Relaxed crystal structures

Cd2Ir2O7 (Fd-3m), relaxed in PBEsol:
{"group": "Fd-3m", "origin": 2, "cell": {"a": 10.096}, "sites": [["Cd", "16c", 0, 0, 0], ["Ir", "16d", 0.5, 0.5, 0.5], ["O", "8a", 0.125, 0.125, 0.125], ["O", "48f", 0.4258, 0.125, 0.125]]}

Ba2Ir2O7 (Imm2), relaxed in r2SCAN:
{"group": "Imm2", "cell": {"a": 7.522, "b": 7.54, "c": 10.728}, "sites": [["Ba", "4c", 0.23, 0, 0], ["Ba", "4d", 0, 0.2727, 0.2467], ["Ir", "4c", 0.2482, 0, 0.4892], ["Ir", "4d", 0, 0.251, 0.7399], ["O", "2a", 0, 0, 0.1679], ["O", "2a", 0, 0, 0.4328], ["O", "2a", 0, 0, 0.8027], ["O", "2b", 0, 0.5, 0.0505], ["O", "2b", 0, 0.5, 0.3942], ["O", "2b", 0, 0.5, 0.6779], ["O", "8e", 0.1891, 0.3099, 0.8656], ["O", "8e", 0.1903, 0.1889, 0.6153]]}
